Relaxed structures: SrPbHf2O6

Biaxial strain was applied to SrPbHf2O6 in the (100) plane. Positive strain is tensile. Indices refer to the conventional cell of the ordered crystal (Imm2). The atoms and the rest of the lattice relaxed, so that the only stress is the imposed one.

SrPbHf2O6 (Imm2), relaxed in HSE06 (VASP):
{"group": "Imm2", "cell": {"a": 5.786, "b": 8.121, "c": 5.813}, "sites": [["Hf", "4d", 0, 0.2493, 0.4917], ["O", "2a", 0, 0, 0.567], ["O", "2b", 0, 0.5, 0.4314], ["O", "8e", 0.2495, 0.2894, 0.7441], ["Pb", "2b", 0, 0.5, 0.9707], ["Sr", "2a", 0, 0, 0.9984]]}

SrPbHf2O6 (Imm2), -1.5% biaxial strain in the (100) plane, relaxed in HSE06 (VASP):
{"group": "Imm2", "cell": {"a": 5.846, "b": 7.999, "c": 5.726}, "sites": [["Hf", "4d", 0, 0.2493, 0.4919], ["O", "2a", 0, 0, 0.5705], ["O", "2b", 0, 0.5, 0.4256], ["O", "8e", 0.2498, 0.2095, 0.2431], ["Pb", "2b", 0, 0.5, 0.9745], ["Sr", "2a", 0, 0, 0.0005]]}

SrPbHf2O6 (Imm2), -1.5% biaxial strain in the (100) plane, relaxed in PBEsol (VASP):
{"group": "Imm2", "cell": {"a": 5.834, "b": 7.976, "c": 5.715}, "sites": [["Hf", "4d", 0, 0.2492, 0.4923], ["O", "2a", 0, 0, 0.5747], ["O", "2b", 0, 0.5, 0.4206], ["O", "8e", 0.2491, 0.2075, 0.2422], ["Pb", "2b", 0, 0.5, 0.9762], ["Sr", "2a", 0, 0, 0.0021]]}

SrPbHf2O6 (Imm2), -1.5% biaxial strain in the (100) plane, relaxed in r2SCAN (VASP):
{"group": "Imm2", "cell": {"a": 5.853, "b": 8.007, "c": 5.734}, "sites": [["Hf", "4d", 0, 0.2493, 0.492], ["O", "2a", 0, 0, 0.57], ["O", "2b", 0, 0.5, 0.4248], ["O", "8e", 0.2498, 0.2098, 0.243], ["Pb", "2b", 0, 0.5, 0.976], ["Sr", "2a", 0, 0, 0.0003]]}

SrPbHf2O6 (Imm2), -0.75% biaxial strain in the (100) plane, relaxed in HSE06 (VASP):
{"group": "Imm2", "cell": {"a": 5.816, "b": 8.06, "c": 5.77}, "sites": [["Hf", "4d", 0, 0.2493, 0.4918], ["O", "2a", 0, 0, 0.5688], ["O", "2b", 0, 0.5, 0.4283], ["O", "8e", 0.2498, 0.29, 0.7435], ["Pb", "2b", 0, 0.5, 0.973], ["Sr", "2a", 0, 0, 0.9995]]}

SrPbHf2O6 (Imm2), -0.75% biaxial strain in the (100) plane, relaxed in PBEsol (VASP):
{"group": "Imm2", "cell": {"a": 5.802, "b": 8.037, "c": 5.759}, "sites": [["Hf", "4d", 0, 0.2492, 0.4922], ["O", "2a", 0, 0, 0.573], ["O", "2b", 0, 0.5, 0.4226], ["O", "8e", 0.2494, 0.2079, 0.2425], ["Pb", "2b", 0, 0.5, 0.9757], ["Sr", "2a", 0, 0, 0.0013]]}

SrPbHf2O6 (Imm2), -0.75% biaxial strain in the (100) plane, relaxed in r2SCAN (VASP):
{"group": "Imm2", "cell": {"a": 5.821, "b": 8.068, "c": 5.778}, "sites": [["Hf", "4d", 0, 0.2493, 0.4919], ["O", "2a", 0, 0, 0.5683], ["O", "2b", 0, 0.5, 0.4271], ["O", "8e", 0.25, 0.2897, 0.7434], ["Pb", "2b", 0, 0.5, 0.9751], ["Sr", "2a", 0, 0, 0.9994]]}

SrPbHf2O6 (Imm2), +0.75% biaxial strain in the (100) plane, relaxed in HSE06 (VASP):
{"group": "Imm2", "cell": {"a": 5.758, "b": 8.181, "c": 5.857}, "sites": [["Hf", "4d", 0, 0.2492, 0.4915], ["O", "2a", 0, 0, 0.5652], ["O", "2b", 0, 0.5, 0.4357], ["O", "8e", 0.2491, 0.2887, 0.7448], ["Pb", "2b", 0, 0.5, 0.9669], ["Sr", "2a", 0, 0, 0.9971]]}

SrPbHf2O6 (Imm2), +0.75% biaxial strain in the (100) plane, relaxed in PBEsol (VASP):
{"group": "Imm2", "cell": {"a": 5.739, "b": 8.158, "c": 5.846}, "sites": [["Hf", "4d", 0, 0.2492, 0.492], ["O", "2a", 0, 0, 0.5696], ["O", "2b", 0, 0.5, 0.4273], ["O", "8e", 0.2499, 0.209, 0.2433], ["Pb", "2b", 0, 0.5, 0.9736], ["Sr", "2a", 0, 0, 0.9997]]}

SrPbHf2O6 (Imm2), +0.75% biaxial strain in the (100) plane, relaxed in r2SCAN (VASP):
{"group": "Imm2", "cell": {"a": 5.761, "b": 8.19, "c": 5.865}, "sites": [["Hf", "4d", 0, 0.2492, 0.4917], ["O", "2a", 0, 0, 0.5649], ["O", "2b", 0, 0.5, 0.4325], ["O", "8e", 0.2494, 0.2885, 0.7443], ["Pb", "2b", 0, 0.5, 0.9719], ["Sr", "2a", 0, 0, 0.9975]]}

SrPbHf2O6 (Imm2), +1.5% biaxial strain in the (100) plane, relaxed in HSE06 (VASP):
{"group": "Imm2", "cell": {"a": 5.733, "b": 8.242, "c": 5.901}, "sites": [["Hf", "4d", 0, 0.249, 0.4913], ["O", "2a", 0, 0, 0.5633], ["O", "2b", 0, 0.5, 0.4419], ["O", "8e", 0.2487, 0.2877, 0.7458], ["Pb", "2b", 0, 0.5, 0.9607], ["Sr", "2a", 0, 0, 0.9954]]}

SrPbHf2O6 (Imm2), +1.5% biaxial strain in the (100) plane, relaxed in PBEsol (VASP):
{"group": "Imm2", "cell": {"a": 5.709, "b": 8.219, "c": 5.89}, "sites": [["Hf", "4d", 0, 0.2492, 0.492], ["O", "2a", 0, 0, 0.5678], ["O", "2b", 0, 0.5, 0.4301], ["O", "8e", 0.2498, 0.2904, 0.7437], ["Pb", "2b", 0, 0.5, 0.9716], ["Sr", "2a", 0, 0, 0.9989]]}

SrPbHf2O6 (Imm2), +1.5% biaxial strain in the (100) plane, relaxed in r2SCAN (VASP):
{"group": "Imm2", "cell": {"a": 5.733, "b": 8.251, "c": 5.908}, "sites": [["Hf", "4d", 0, 0.2492, 0.4916], ["O", "2a", 0, 0, 0.5632], ["O", "2b", 0, 0.5, 0.4362], ["O", "8e", 0.2491, 0.2878, 0.7449], ["Pb", "2b", 0, 0.5, 0.9686], ["Sr", "2a", 0, 0, 0.9964]]}

SrPbHf2O6 (Imm2), +1.5% biaxial strain in the (100) plane, other dimensions held, relaxed in HSE06 (VASP):
{"group": "Imm2", "cell": {"a": 5.786, "b": 8.242, "c": 5.901}, "sites": [["Hf", "4d", 0, 0.2487, 0.4909], ["O", "2a", 0, 0, 0.5624], ["O", "2b", 0, 0.5, 0.4474], ["O", "8e", 0.2485, 0.2867, 0.7466], ["Pb", "2b", 0, 0.5, 0.955], ["Sr", "2a", 0, 0, 0.9943]]}

SrPbHf2O6 (Imm2), +1.5% biaxial strain in the (100) plane, other dimensions held, relaxed in PBEsol (VASP):
{"group": "Imm2", "cell": {"a": 5.77, "b": 8.219, "c": 5.89}, "sites": [["Hf", "4d", 0, 0.2491, 0.4917], ["O", "2a", 0, 0, 0.567], ["O", "2b", 0, 0.5, 0.4331], ["O", "8e", 0.2495, 0.2896, 0.7444], ["Pb", "2b", 0, 0.5, 0.9677], ["Sr", "2a", 0, 0, 0.9983]]}

SrPbHf2O6 (Imm2), +1.5% biaxial strain in the (100) plane, other dimensions held, relaxed in r2SCAN (VASP):
{"group": "Imm2", "cell": {"a": 5.791, "b": 8.251, "c": 5.908}, "sites": [["Hf", "4d", 0, 0.249, 0.4912], ["O", "2a", 0, 0, 0.5624], ["O", "2b", 0, 0.5, 0.4405], ["O", "8e", 0.2488, 0.287, 0.7457], ["Pb", "2b", 0, 0.5, 0.9636], ["Sr", "2a", 0, 0, 0.9955]]}
